Relaxed structures from a DFT study of these cases:
- bis(ethylcyclopentadienyl)ruthenium adsorbed on a full inhibitor layer of (3-aminopropyl)triethoxysilane (bound by APTES + H* → SiC7H18NO2* + C2H6O; 1.4 per nm²) on amorphous SiO2 with 4.1 OH per nm²
- the reaction [C7H17NO2Si]H* + Ru(EtCp)2 → [C7H17NO2Si]Ru(EtCp)* + EtCpH (Ru(EtCp)2 = bis(ethylcyclopentadienyl)ruthenium) at a full inhibitor layer of (3-aminopropyl)triethoxysilane (bound by APTES + H* → SiC7H18NO2* + C2H6O; 1.4 per nm²) on amorphous SiO2 with 4.1 OH per nm²
- the reaction O-H* + Ru(EtCp)2 → O-Ru(EtCp)* + EtCpH (Ru(EtCp)2 = bis(ethylcyclopentadienyl)ruthenium) at a full inhibitor layer of (3-aminopropyl)triethoxysilane (bound by APTES + H* → SiC7H18NO2* + C2H6O; 1.4 per nm²) on amorphous SiO2 with 4.1 OH per nm²
- bis(ethylcyclopentadienyl)ruthenium adsorbed on a full inhibitor layer of (3-aminopropyl)triethoxysilane (bound by APTES + H* → SiC7H18NO2* + C2H6O; 1.4 per nm²), less one molecule per cell, on amorphous SiO2 with 4.1 OH per nm²
- the reaction O-H* + Ru(EtCp)2 → O-Ru(EtCp)* + EtCpH (Ru(EtCp)2 = bis(ethylcyclopentadienyl)ruthenium) at a full inhibitor layer of (3-aminopropyl)triethoxysilane (bound by APTES + H* → SiC7H18NO2* + C2H6O; 1.4 per nm²), less one molecule per cell, on amorphous SiO2 with 4.1 OH per nm²
- the reaction [C7H17NO2Si]H* + Ru(EtCp)2 → [C7H17NO2Si]Ru(EtCp)* + EtCpH (Ru(EtCp)2 = bis(ethylcyclopentadienyl)ruthenium) at a full inhibitor layer of (3-aminopropyl)triethoxysilane (bound by APTES + H* → SiC7H18NO2* + C2H6O; 1.4 per nm²), less one molecule per cell, on amorphous SiO2 with 4.1 OH per nm²

They can include metastable forms and reference structures, such as a clean host or a free molecule. Learned potentials proposed many of the starting structures, and made any amorphous part.

A slab (C28H64N2O64RuSi31), relaxed in r2SCAN+rVV10 with the first 34 atoms held:
190
Lattice="12.0481 0 0 -0.1842 12.0409 0 0 0 32.5" pbc="T T F"
H 6.495 8.504 6
H 1.397 2.37 6.221
H 5.891 4.253 6.189
H 11.44 11.547 6.236
O 0.269 11.591 6.618
O 0.771 2.226 6.933
O 8.161 3.645 7.092
H 10.633 4.226 7.212
Si 6.606 3.958 7.436
Si 6.571 8.685 7.449
Si 0.771 0.764 7.654
O 7.192 10.182 7.744
H 2.94 4.14 7.884
Si 9.444 3.98 8.027
O 5.941 2.668 8.148
O 7.549 7.546 8.092
O 5.076 8.57 8.086
O 2.237 0.405 8.21
O 6.488 5.182 8.481
O 9.145 0.083 8.704
O 11.695 0.874 8.784
O 9.067 5.368 8.81
O 3.884 10.753 8.875
O 9.703 2.679 8.951
Si 7.654 6.183 8.968
Si 7.948 10.878 9.001
Si 3.326 0.06 9.347
Si 10.2 1.178 9.301
Si 4.285 9.267 9.312
O 8.806 9.659 9.647
O 2.968 8.441 9.835
O 6.863 11.426 10.101
O 5.329 9.28 10.562
O 2.308 11.819 10.685
Si 3.021 4.293 9.328
O 3.022 5.888 9.471
O 4.471 1.162 9.659
Si 5.369 2.51 9.67
O 4.385 3.741 9.993
O 1.803 3.583 10.133
O 7.293 6.463 10.512
Si 2.851 7.023 10.574
O 6.529 2.606 10.811
O 10.35 1.102 10.903
Si 9.171 9.461 11.218
O 1.397 6.8 11.262
O 11.716 3.297 11.53
O 10.659 9.987 11.478
Si 1.282 3.318 11.643
O 4.122 7.039 11.593
O 8.988 7.954 11.746
Si 7.09 11.501 11.706
O 9.031 3.169 11.781
Si 10.449 2.373 11.917
Si 4.969 8.402 11.924
Si 7.599 2.43 12.026
Si 7.65 7.057 11.964
Si 1.987 0.287 12.127
O 7.971 0.856 12.057
O 8.133 10.336 12.108
O 1.927 1.924 12.213
O 0.308 11.793 12.325
O 6.4 7.951 12.527
O 1.697 4.583 12.61
Si 1.158 6.129 12.722
O 5.827 11.366 12.709
Si 11.405 10.587 12.776
O 3.99 9.272 12.87
O 7.96 5.894 13.016
O 11.701 6.128 13.32
O 2.714 11.621 13.269
O 10.778 1.835 13.401
O 0.208 9.343 13.356
O 7.077 2.764 13.52
O 1.932 7.182 13.708
O 10.329 11.246 13.81
Si 3.348 10.285 13.958
H 7.769 10.118 14.162
H 4.689 4.877 14.277
Si 10.308 0.702 14.448
H 2.456 3.247 14.437
Si 1.124 8.456 14.361
Si 5.922 11.345 14.365
Si 8.495 5.705 14.536
O 9.156 4.223 14.645
O 8.783 1.029 14.832
O 7.118 10.361 14.831
Si 7.407 1.911 14.9
Si 11.262 6.45 14.886
O 9.677 6.794 14.866
O 2.256 9.492 14.876
O 4.521 10.775 14.939
O 6.228 0.789 14.953
H 10 4.222 15.131
C 4.7 4.615 15.341
H 5.134 3.613 15.4
O 0.078 7.758 15.394
C 2.541 3.318 15.52
H 2.717 5.466 15.54
O 7.285 5.965 15.552
H 10.018 9.631 15.713
O 11.256 0.8 15.754
H 0.679 2.47 15.79
O 11.466 5.162 15.823
H 3.125 2.451 15.854
H 0.228 4.484 15.875
C 3.272 4.594 15.899
N 1.182 3.302 16.093
O 7.273 2.754 16.242
H 1.965 0.192 16.264
Si 5.827 5.756 16.258
O 5.058 7.189 16.355
H 8.942 10.775 16.519
H 6.109 8.941 16.59
H 8.031 3.232 16.713
C 9.725 10.027 16.687
H 3.275 4.677 16.993
H 3.682 9.387 16.96
H 1.246 3.223 17.105
H 8.349 8.444 17.061
C 5.498 8.265 17.193
Si 11.289 0.212 17.302
H 9.764 4.631 17.34
O 10.885 10.638 17.286
C 1.735 11.999 17.337
H 1.706 10.908 17.434
H 4.04 0.18 17.584
H 9.175 1.325 17.62
H 2.173 6.644 17.631
C 9.201 8.914 17.555
H 9.966 8.151 17.701
N 8.99 4.135 17.779
O 6.189 5.248 17.776
C 4.299 8.984 17.762
O 0.724 0.518 17.895
H 4.898 3.624 17.913
H 8.257 4.823 17.948
H 3.105 1.623 18.009
H 11.241 2.983 18.03
H 6.122 7.869 18.005
C 3.118 0.531 18.053
H 0.057 8.174 18.238
C 10.04 1.172 18.276
C 1.438 6.426 18.392
H 3.69 8.308 18.365
H 4.628 9.813 18.394
C 5.653 4.149 18.507
H 8.883 9.286 18.532
H 6.46 3.428 18.674
C 0.311 7.238 18.715
C 10.564 2.532 18.766
C 9.467 3.553 19.042
H 3.12 0.235 19.104
H 9.678 0.587 19.127
H 2.138 4.48 19.27
C 1.417 5.285 19.25
H 8.622 3.07 19.542
H 11.169 2.382 19.663
H 9.85 4.327 19.717
H 4.274 5.354 19.655
H 9.509 6.781 19.726
C 5.08 4.636 19.818
C 11.626 6.607 19.774
H -0.114 9.996 19.963
C 0.276 5.397 20.103
H 2.76 9.748 20.193
H 4.684 3.798 20.397
H 5.856 5.125 20.412
C 10.341 7.088 20.374
H 10.335 8.181 20.359
Ru 1.59 7.094 20.469
H 4.461 7.687 20.517
H 0.935 11.27 20.573
C 0.106 10.611 20.837
H -0.005 4.692 20.871
C 2.651 8.947 20.908
H 11.288 11.246 21.035
C 3.551 7.85 21.074
H 9.97 5.498 21.813
C 10.086 6.584 21.789
C 1.571 8.797 21.837
C 3.036 7.011 22.107
C 0.436 9.751 22.052
H 9.174 7.02 22.198
H 10.919 6.841 22.445
H 11.601 9.183 22.36
H 3.486 6.098 22.467
C 1.819 7.594 22.576
H 0.684 10.402 22.899
H 1.19 7.2 23.361

A slab (C28H64N2O64RuSi31), relaxed in r2SCAN+rVV10 with the first 34 atoms held:
190
Lattice="12.0481 0 0 -0.1842 12.0409 0 0 0 32.5" pbc="T T F"
H 6.495 8.504 6
H 1.397 2.37 6.221
H 5.891 4.253 6.189
H 11.44 11.547 6.236
O 0.269 11.591 6.618
O 0.771 2.226 6.933
O 8.161 3.645 7.092
H 10.633 4.226 7.212
Si 6.606 3.958 7.436
Si 6.571 8.685 7.449
Si 0.771 0.764 7.654
O 7.192 10.182 7.744
H 2.94 4.14 7.884
Si 9.444 3.98 8.027
O 5.941 2.668 8.148
O 7.549 7.546 8.092
O 5.076 8.57 8.086
O 2.237 0.405 8.21
O 6.488 5.182 8.481
O 9.145 0.083 8.704
O 11.695 0.874 8.784
O 9.067 5.368 8.81
O 3.884 10.753 8.875
O 9.703 2.679 8.951
Si 7.654 6.183 8.968
Si 7.948 10.878 9.001
Si 3.326 0.06 9.347
Si 10.2 1.178 9.301
Si 4.285 9.267 9.312
O 8.806 9.659 9.647
O 2.968 8.441 9.835
O 6.863 11.426 10.101
O 5.329 9.28 10.562
O 2.308 11.819 10.685
Si 3.019 4.293 9.327
O 3.019 5.886 9.477
O 4.472 1.162 9.659
Si 5.369 2.51 9.672
O 4.383 3.74 9.993
O 1.798 3.58 10.125
O 7.292 6.461 10.513
Si 2.848 7.026 10.576
O 6.524 2.608 10.82
O 10.347 1.097 10.902
Si 9.17 9.458 11.219
O 1.393 6.808 11.263
O 11.71 3.292 11.527
O 10.66 9.975 11.478
Si 1.276 3.318 11.635
O 4.118 7.044 11.598
O 8.984 7.952 11.746
Si 7.091 11.503 11.706
O 9.032 3.169 11.78
Si 10.446 2.365 11.917
Si 4.968 8.405 11.926
Si 7.601 2.43 12.03
Si 7.648 7.055 11.966
Si 1.976 0.289 12.121
O 7.975 0.857 12.054
O 8.133 10.337 12.108
O 1.923 1.925 12.207
O 0.292 11.804 12.304
O 6.399 7.952 12.528
O 1.686 4.585 12.598
Si 1.15 6.13 12.72
O 5.828 11.378 12.71
Si 11.418 10.578 12.766
O 3.997 9.28 12.877
O 7.956 5.894 13.021
O 11.691 6.135 13.312
O 0.262 9.353 13.32
O 2.689 11.616 13.27
O 10.776 1.817 13.396
O 7.098 2.76 13.531
O 1.932 7.169 13.713
O 10.347 11.217 13.82
Si 3.343 10.292 13.96
H 7.756 10.114 14.156
H 2.493 3.251 14.328
H 4.782 4.64 14.32
Si 10.318 0.678 14.445
Si 1.137 8.457 14.353
Si 5.924 11.359 14.366
Si 8.489 5.703 14.542
O 9.166 4.227 14.643
O 8.792 0.995 14.827
O 7.117 10.371 14.831
Si 7.432 1.901 14.908
Si 11.255 6.464 14.878
O 9.665 6.797 14.878
O 2.276 9.478 14.889
O 4.512 10.81 14.932
O 6.236 0.798 14.965
H 10.001 4.23 15.143
C 2.532 3.26 15.414
C 4.744 4.445 15.398
O 0.06 7.785 15.366
H 0.629 2.483 15.533
H 5.149 3.441 15.54
H 2.798 5.393 15.542
O 7.27 5.95 15.554
O 11.273 0.793 15.739
H 3.067 2.353 15.721
H 0.233 4.49 15.812
O 11.484 5.186 15.823
N 1.15 3.262 15.93
C 3.293 4.481 15.888
H 9.862 9.927 15.894
H 2.081 0.225 16.199
O 7.334 2.731 16.262
Si 5.838 5.644 16.28
O 4.964 7.013 16.359
H 6.343 8.55 16.405
H 4.65 9.008 16.499
H 8.099 3.212 16.716
H 1.175 3.066 16.929
C 5.383 8.285 16.857
H 3.248 4.519 16.983
C 10.018 9.845 16.973
H 10.362 8.829 17.17
C 2.035 0.051 17.283
Si 11.401 0.282 17.305
H 9.818 4.659 17.33
O 11.095 10.703 17.368
H 1.8 11.009 17.44
H 8.301 11.089 17.431
H 4.161 0.244 17.51
H 8.005 9.357 17.488
H 9.293 1.383 17.662
H 2.65 6.843 17.681
C 8.737 10.131 17.722
O 0.853 0.667 17.811
N 9.055 4.143 17.765
O 6.269 5.153 17.787
H 3.259 1.724 17.865
H 8.292 4.803 17.917
C 3.249 0.636 17.964
H 4.936 3.572 17.98
H 0.587 8.56 17.992
H 11.344 3.078 18.067
C 10.172 1.242 18.305
C 1.781 6.69 18.306
C 5.442 8.32 18.369
C 0.691 7.597 18.47
C 5.695 4.104 18.562
H 5.682 9.332 18.707
C 10.668 2.612 18.794
H 6.483 3.375 18.772
H 6.197 7.635 18.76
H 4.472 8.04 18.786
H 8.908 10.13 18.801
H 3.249 0.394 19.028
C 9.534 3.598 19.043
H 9.725 7.356 18.969
C 1.509 5.537 19.106
H 9.828 0.651 19.159
H 2.139 4.665 19.212
C 11.784 7.015 19.366
H 8.7 3.091 19.539
H 4.335 5.399 19.633
H 11.261 2.481 19.702
H 9.874 4.397 19.711
C 10.465 7.615 19.741
H 10.561 8.704 19.706
C 5.114 4.663 19.841
C 0.256 5.739 19.761
H 0.353 10.368 19.755
H 4.679 3.861 20.444
H 5.893 5.15 20.431
Ru 1.639 7.287 20.409
H 11.841 5.05 20.451
H 3.16 9.779 20.464
H 1.441 11.5 20.556
C 0.509 10.944 20.669
H 11.753 11.678 20.75
H 4.503 7.509 21.001
H 9.726 6.112 21.131
C 9.934 7.183 21.102
C 2.819 8.982 21.108
H 9.005 7.704 21.339
C 3.532 7.776 21.387
C 1.577 8.953 21.823
H 10.664 7.398 21.884
C 0.545 10.036 21.892
H 11.612 9.576 22.043
C 2.738 6.989 22.273
C 1.537 7.714 22.541
H 3 6.021 22.671
H 0.734 10.641 22.787
H 0.732 7.391 23.184

A slab (C28H64N2O64RuSi31), relaxed in r2SCAN+rVV10 with the first 34 atoms held:
190
Lattice="12.0481 0 0 -0.1842 12.0409 0 0 0 32.5" pbc="T T F"
H 6.495 8.504 6
H 1.397 2.37 6.221
H 5.891 4.253 6.189
H 11.44 11.547 6.236
O 0.269 11.591 6.618
O 0.771 2.226 6.933
O 8.161 3.645 7.092
H 10.633 4.226 7.212
Si 6.606 3.958 7.436
Si 6.571 8.685 7.449
Si 0.771 0.764 7.654
O 7.192 10.182 7.744
H 2.94 4.14 7.884
Si 9.444 3.98 8.027
O 5.941 2.668 8.148
O 7.549 7.546 8.092
O 5.076 8.57 8.086
O 2.237 0.405 8.21
O 6.488 5.182 8.481
O 9.145 0.083 8.704
O 11.695 0.874 8.784
O 9.067 5.368 8.81
O 3.884 10.753 8.875
O 9.703 2.679 8.951
Si 7.654 6.183 8.968
Si 7.948 10.878 9.001
Si 3.326 0.06 9.347
Si 10.2 1.178 9.301
Si 4.285 9.267 9.312
O 8.806 9.659 9.647
O 2.968 8.441 9.835
O 6.863 11.426 10.101
O 5.329 9.28 10.562
O 2.308 11.819 10.685
Si 3.018 4.291 9.328
O 3.01 5.885 9.474
O 4.47 1.163 9.659
Si 5.368 2.511 9.67
O 4.385 3.744 9.991
O 1.803 3.573 10.129
O 7.296 6.46 10.515
Si 2.847 7.024 10.575
O 6.526 2.607 10.813
O 10.348 1.103 10.903
Si 9.173 9.461 11.218
O 1.394 6.809 11.267
O 11.714 3.299 11.526
O 10.662 9.984 11.481
Si 1.28 3.315 11.64
O 4.122 7.037 11.591
O 8.988 7.955 11.745
Si 7.09 11.502 11.705
O 9.027 3.172 11.781
Si 10.445 2.376 11.914
Si 4.968 8.4 11.923
Si 7.595 2.432 12.028
Si 7.651 7.057 11.966
Si 1.987 0.285 12.129
O 7.968 0.858 12.06
O 8.136 10.339 12.107
O 1.923 1.921 12.215
O 0.31 11.787 12.329
O 6.399 7.95 12.527
O 1.698 4.584 12.6
Si 1.161 6.129 12.725
O 5.826 11.361 12.704
Si 11.403 10.584 12.782
O 3.987 9.269 12.868
O 7.964 5.902 13.027
O 11.707 6.121 13.332
O 2.717 11.62 13.269
O 10.773 1.84 13.397
O 0.202 9.339 13.369
O 7.075 2.767 13.522
O 1.935 7.178 13.714
O 10.323 11.249 13.807
Si 3.349 10.282 13.957
H 7.781 10.132 14.159
H 4.628 5.008 14.334
Si 10.303 0.707 14.444
H 2.496 3.392 14.427
Si 1.127 8.453 14.368
Si 5.923 11.343 14.359
Si 8.497 5.721 14.548
O 9.138 4.233 14.67
O 8.78 1.035 14.834
O 7.123 10.362 14.825
O 6.224 0.786 14.945
Si 7.399 1.913 14.904
Si 11.272 6.444 14.898
O 9.689 6.798 14.877
O 2.259 9.491 14.878
O 4.526 10.768 14.937
H 9.973 4.22 15.17
H 5.208 3.731 15.388
C 4.713 4.705 15.385
O 0.09 7.751 15.407
C 2.58 3.354 15.511
O 7.289 6.013 15.561
O 11.259 0.808 15.742
H 0.721 2.481 15.724
H 10.008 9.62 15.696
H 3.156 2.452 15.758
O 11.474 5.158 15.84
H 2.732 5.477 15.794
H 0.238 4.49 15.887
C 3.321 4.581 16.011
N 1.217 3.298 16.075
H 1.961 0.212 16.231
O 7.252 2.746 16.25
Si 5.835 5.867 16.28
O 5.046 7.291 16.384
H 8.951 10.768 16.521
H 6.079 9.059 16.575
H 8.008 3.215 16.727
C 9.737 10.019 16.675
H 3.658 9.473 17.021
H 1.274 3.16 17.082
H 3.39 4.519 17.104
H 8.368 8.436 17.082
C 5.495 8.38 17.201
O 10.909 10.629 17.248
Si 11.298 0.206 17.283
C 1.745 12.02 17.304
H 9.749 4.631 17.396
H 1.729 10.929 17.403
H 4.049 0.219 17.536
H 9.179 1.304 17.6
C 9.229 8.909 17.557
H 2.294 6.686 17.729
H 9.997 8.147 17.69
N 8.978 4.104 17.803
O 6.253 5.39 17.799
C 4.306 9.086 17.805
O 0.732 0.522 17.876
C 3.128 0.568 18.007
H 3.11 1.659 17.953
H 8.216 4.761 17.973
H 6.156 8.002 17.992
H 11.236 2.959 18.079
H 0.069 8.098 18.214
C 10.036 1.138 18.264
H 3.723 8.41 18.434
H 4.643 9.925 18.42
C 1.543 6.44 18.464
H 8.932 9.285 18.539
C 0.356 7.189 18.723
C 10.545 2.491 18.79
H 4.567 6.08 18.809
C 5.385 5.357 18.928
H 4.938 4.358 18.999
H 3.138 0.281 19.061
H 9.664 0.534 19.097
C 9.433 3.498 19.062
H 2.331 4.567 19.425
C 1.558 5.32 19.354
H 8.578 2.996 19.527
H 9.547 6.602 19.631
H 11.129 2.327 19.699
H 9.794 4.257 19.765
C 11.668 6.54 19.77
H 11.752 9.949 19.857
H 6.628 6.657 20.116
C 0.377 5.383 20.158
C 6.182 5.662 20.177
H 2.6 9.862 20.183
H 6.987 4.936 20.307
C 10.335 6.964 20.307
H 10.275 8.055 20.268
H 0.676 11.293 20.444
Ru 1.571 7.166 20.52
H 4.398 7.913 20.651
C -0.127 10.605 20.714
H 0.11 4.684 20.937
C 2.508 9.084 20.927
H 11.021 11.203 20.868
H 5.538 5.624 21.058
C 3.459 8.044 21.167
C 10.044 6.48 21.722
H 10.002 5.39 21.774
C 1.401 8.909 21.821
C 0.211 9.806 21.967
H 9.083 6.861 22.072
C 2.948 7.214 22.212
H 11.399 9.202 22.271
H 10.822 6.814 22.41
H 3.427 6.338 22.623
C 1.683 7.746 22.612
H 0.398 10.499 22.797
H 1.042 7.343 23.382

A slab (C14H46N2O64Si31), relaxed in r2SCAN+rVV10 with the first 34 atoms held:
157
Lattice="12.0481 0 0 -0.1842 12.0409 0 0 0 27.5" pbc="T T F"
H 6.495 8.504 6
H 1.397 2.37 6.221
H 5.891 4.253 6.189
H 11.44 11.547 6.235
O 0.269 11.591 6.618
O 0.771 2.226 6.933
O 8.161 3.645 7.092
H 10.633 4.226 7.212
Si 6.606 3.958 7.436
Si 6.571 8.685 7.449
Si 0.771 0.764 7.654
O 7.192 10.182 7.743
H 2.94 4.14 7.884
Si 9.444 3.98 8.027
O 5.941 2.668 8.148
O 7.549 7.546 8.092
O 5.076 8.57 8.086
O 2.237 0.405 8.21
O 6.488 5.182 8.481
O 9.145 0.083 8.704
O 11.695 0.874 8.784
O 9.067 5.368 8.81
O 3.884 10.753 8.875
O 9.703 2.679 8.951
Si 7.654 6.183 8.968
Si 7.948 10.878 9
Si 3.326 0.06 9.347
Si 10.2 1.178 9.301
Si 4.285 9.267 9.312
O 8.806 9.659 9.647
O 2.968 8.441 9.835
O 6.863 11.426 10.101
O 5.329 9.28 10.562
O 2.308 11.819 10.685
Si 3.015 4.287 9.327
O 3.002 5.881 9.478
O 4.47 1.163 9.658
Si 5.366 2.512 9.67
O 4.382 3.743 9.992
O 1.799 3.558 10.118
O 7.299 6.457 10.516
Si 2.845 7.025 10.573
O 6.522 2.607 10.814
O 10.343 1.098 10.903
Si 9.176 9.463 11.219
O 1.389 6.82 11.262
O 11.709 3.293 11.522
O 10.663 9.985 11.491
Si 1.275 3.309 11.63
O 4.121 7.035 11.588
O 8.989 7.956 11.744
Si 7.09 11.5 11.706
O 9.021 3.172 11.776
Si 10.437 2.374 11.91
Si 4.968 8.398 11.921
Si 7.59 2.433 12.031
Si 7.654 7.058 11.967
Si 1.988 0.28 12.131
O 7.961 0.859 12.065
O 8.14 10.341 12.106
O 1.918 1.919 12.216
O 0.312 11.782 12.344
O 6.399 7.948 12.525
O 1.693 4.588 12.575
Si 1.158 6.132 12.715
O 5.829 11.348 12.707
Si 11.401 10.581 12.796
O 3.987 9.265 12.866
O 7.968 5.908 13.034
O 11.708 6.118 13.328
O 2.724 11.617 13.27
O 10.76 1.837 13.392
O 0.199 9.336 13.383
O 7.073 2.773 13.524
O 1.938 7.175 13.707
O 10.319 11.245 13.825
Si 3.356 10.278 13.959
H 7.817 10.16 14.19
H 2.571 3.562 14.347
Si 10.294 0.709 14.448
H 4.561 5.195 14.372
Si 1.134 8.448 14.372
Si 5.931 11.34 14.363
Si 8.507 5.721 14.552
O 9.146 4.231 14.666
O 8.774 1.042 14.847
O 7.143 10.381 14.843
O 6.215 0.789 14.936
Si 7.389 1.916 14.908
Si 11.285 6.437 14.897
O 9.703 6.791 14.884
O 2.267 9.486 14.879
O 4.537 10.756 14.938
H 9.989 4.212 15.15
H 5.217 3.856 15.294
H 0.763 2.523 15.431
C 2.62 3.417 15.423
C 4.701 4.815 15.392
O 0.106 7.738 15.413
H 3.202 2.504 15.597
O 7.313 6.009 15.579
O 11.266 0.836 15.727
H 0.26 4.467 15.839
O 11.498 5.148 15.834
N 1.238 3.276 15.925
H 10.092 9.642 15.853
H 2.722 5.502 15.953
H 2.018 0.387 16.087
C 3.335 4.599 16.054
O 7.226 2.754 16.249
Si 5.855 5.932 16.3
O 5.135 7.388 16.404
H 6.153 9.156 16.645
H 7.976 3.215 16.744
H 1.259 2.962 16.893
C 9.908 9.975 16.877
H 9.017 10.616 16.861
H 3.444 4.417 17.13
H 3.718 9.486 17.147
C 2.021 0.118 17.152
H 1.805 11.067 17.215
H 4.151 0.304 17.317
Si 11.393 0.294 17.281
H 9.651 4.676 17.306
C 5.591 8.446 17.256
O 11.054 10.717 17.323
H 8.869 8.176 17.395
H 9.259 1.34 17.678
O 0.851 0.664 17.781
C 3.256 0.662 17.829
H 3.267 1.754 17.805
N 8.944 4.131 17.794
O 6.248 5.428 17.818
H 10.593 8.169 17.802
C 9.692 8.784 17.778
H 11.255 3.089 17.902
C 4.403 9.114 17.909
H 8.168 4.761 17.998
H 6.273 8.045 18.016
C 10.163 1.239 18.291
H 3.862 8.415 18.55
H 4.733 9.958 18.519
C 10.661 2.634 18.704
H 4.53 6.093 18.775
H 9.458 9.1 18.796
H 3.292 0.344 18.872
C 5.358 5.391 18.929
C 9.539 3.612 19.033
H 4.934 4.384 19.004
H 9.869 0.673 19.181
H 11.336 2.537 19.557
H 8.756 3.105 19.604
H 9.93 4.423 19.661
H 6.537 6.741 20.127
C 6.117 5.735 20.191
H 6.936 5.03 20.347
H 5.456 5.69 21.058

A slab (C14H46N2O64Si31), relaxed in r2SCAN+rVV10 with the first 34 atoms held:
157
Lattice="12.0481 0 0 -0.1842 12.0409 0 0 0 27.5" pbc="T T F"
H 6.495 8.504 6
H 1.397 2.37 6.221
H 5.891 4.253 6.189
H 11.44 11.547 6.235
O 0.269 11.591 6.618
O 0.771 2.226 6.933
O 8.161 3.645 7.092
H 10.633 4.226 7.212
Si 6.606 3.958 7.436
Si 6.571 8.685 7.449
Si 0.771 0.764 7.654
O 7.192 10.182 7.743
H 2.94 4.14 7.884
Si 9.444 3.98 8.027
O 5.941 2.668 8.148
O 7.549 7.546 8.092
O 5.076 8.57 8.086
O 2.237 0.405 8.21
O 6.488 5.182 8.481
O 9.145 0.083 8.704
O 11.695 0.874 8.784
O 9.067 5.368 8.81
O 3.884 10.753 8.875
O 9.703 2.679 8.951
Si 7.654 6.183 8.968
Si 7.948 10.878 9
Si 3.326 0.06 9.347
Si 10.2 1.178 9.301
Si 4.285 9.267 9.312
O 8.806 9.659 9.647
O 2.968 8.441 9.835
O 6.863 11.426 10.101
O 5.329 9.28 10.562
O 2.308 11.819 10.685
Si 3.007 4.293 9.332
O 3 5.889 9.472
O 4.472 1.163 9.663
Si 5.362 2.517 9.661
O 4.378 3.744 9.99
O 1.799 3.584 10.152
O 7.317 6.452 10.524
Si 2.847 7.023 10.58
O 6.555 2.636 10.764
O 10.358 1.108 10.906
Si 9.191 9.475 11.215
O 1.406 6.801 11.295
O 10.674 10.015 11.477
O 11.738 3.279 11.585
O 4.134 7.03 11.582
Si 1.306 3.315 11.676
O 9.009 7.968 11.735
Si 7.103 11.5 11.7
O 9.055 3.168 11.828
Si 4.977 8.392 11.916
O 7.965 0.869 12.013
Si 7.606 2.441 11.981
Si 10.47 2.351 11.955
Si 7.673 7.071 11.969
Si 2.008 0.287 12.136
O 8.155 10.35 12.108
O 1.964 1.919 12.221
O 0.329 11.803 12.364
O 6.413 7.962 12.517
O 1.728 4.583 12.633
O 5.854 11.355 12.721
Si 1.184 6.121 12.758
Si 11.414 10.594 12.79
O 3.997 9.258 12.862
O 7.993 5.957 13.071
O 0.235 9.343 13.331
O 2.762 11.62 13.259
O 10.785 1.788 13.433
O 6.999 2.764 13.447
O 11.732 6.111 13.378
O 1.955 7.189 13.732
O 10.329 11.223 13.837
Si 3.374 10.277 13.952
H 3.961 2.777 14.18
H 7.859 10.173 14.217
H 5.296 4.729 14.369
Si 1.155 8.483 14.356
Si 5.944 11.314 14.368
Si 10.245 0.678 14.473
Si 8.47 5.895 14.628
O 8.685 1.036 14.702
Si 7.312 1.903 14.805
H 2.402 3.285 14.816
H 3.926 5.751 14.757
O 9.732 6.911 14.842
O 9.025 4.421 14.946
Si 11.292 6.52 14.915
O 2.275 9.519 14.878
O 7.179 10.399 14.863
O 4.56 10.72 14.941
O 6.164 0.77 14.97
C 3.388 2.917 15.111
C 4.704 5.124 15.203
H 2.512 1.094 15.437
O 0.115 7.827 15.413
H 8.504 3.931 15.614
O 7.286 6.387 15.595
H 4.081 1.144 15.826
O 11.009 0.724 15.886
N 3.219 1.676 15.872
O 11.63 5.312 15.944
C 4.096 3.95 15.979
O 7.251 2.905 16.055
H 10.257 9.509 16.062
Si 5.81 6.176 16.256
H 4.896 3.43 16.513
O 5.077 7.616 16.485
H 0.221 5.519 16.628
H 3.398 4.305 16.747
H 6.205 9.313 16.75
H 8.855 10.124 16.943
H 6.982 2.594 17.007
H 8.296 0.25 17.1
C 9.877 9.743 17.06
H 1.026 2.026 17.21
H 3.816 9.809 17.299
H 8.891 1.854 17.417
C 5.607 8.624 17.352
Si 10.675 0.301 17.451
H 9.244 7.736 17.48
O 6.134 5.509 17.73
O 10.716 10.741 17.657
H 1.497 0.425 17.778
C 8.936 0.825 17.782
C 9.877 8.506 17.927
H 10.891 8.117 18.026
C 4.472 9.349 18.038
C 1.003 1.357 18.073
H 6.277 8.167 18.092
O 11.689 1.095 18.431
N 6.529 2.31 18.503
H 5.525 2.458 18.494
H 6.349 0.244 18.579
H 3.88 8.663 18.648
H 4.468 6.34 18.654
H 4.864 10.132 18.692
C 5.225 5.566 18.823
H 4.689 4.61 18.894
H 9.497 8.737 18.924
H 2.746 2.208 18.952
H 6.927 3.09 19.019
C 8.344 0.757 19.185
C 6.844 1.026 19.163
C 1.719 1.982 19.245
H 1.226 2.908 19.547
H 8.317 11.812 19.633
H 8.846 1.475 19.842
H 6.498 6.802 20.046
H 1.733 1.304 20.1
C 5.98 5.844 20.105
H 6.434 0.987 20.179
H 6.731 5.073 20.292
H 5.295 5.87 20.954
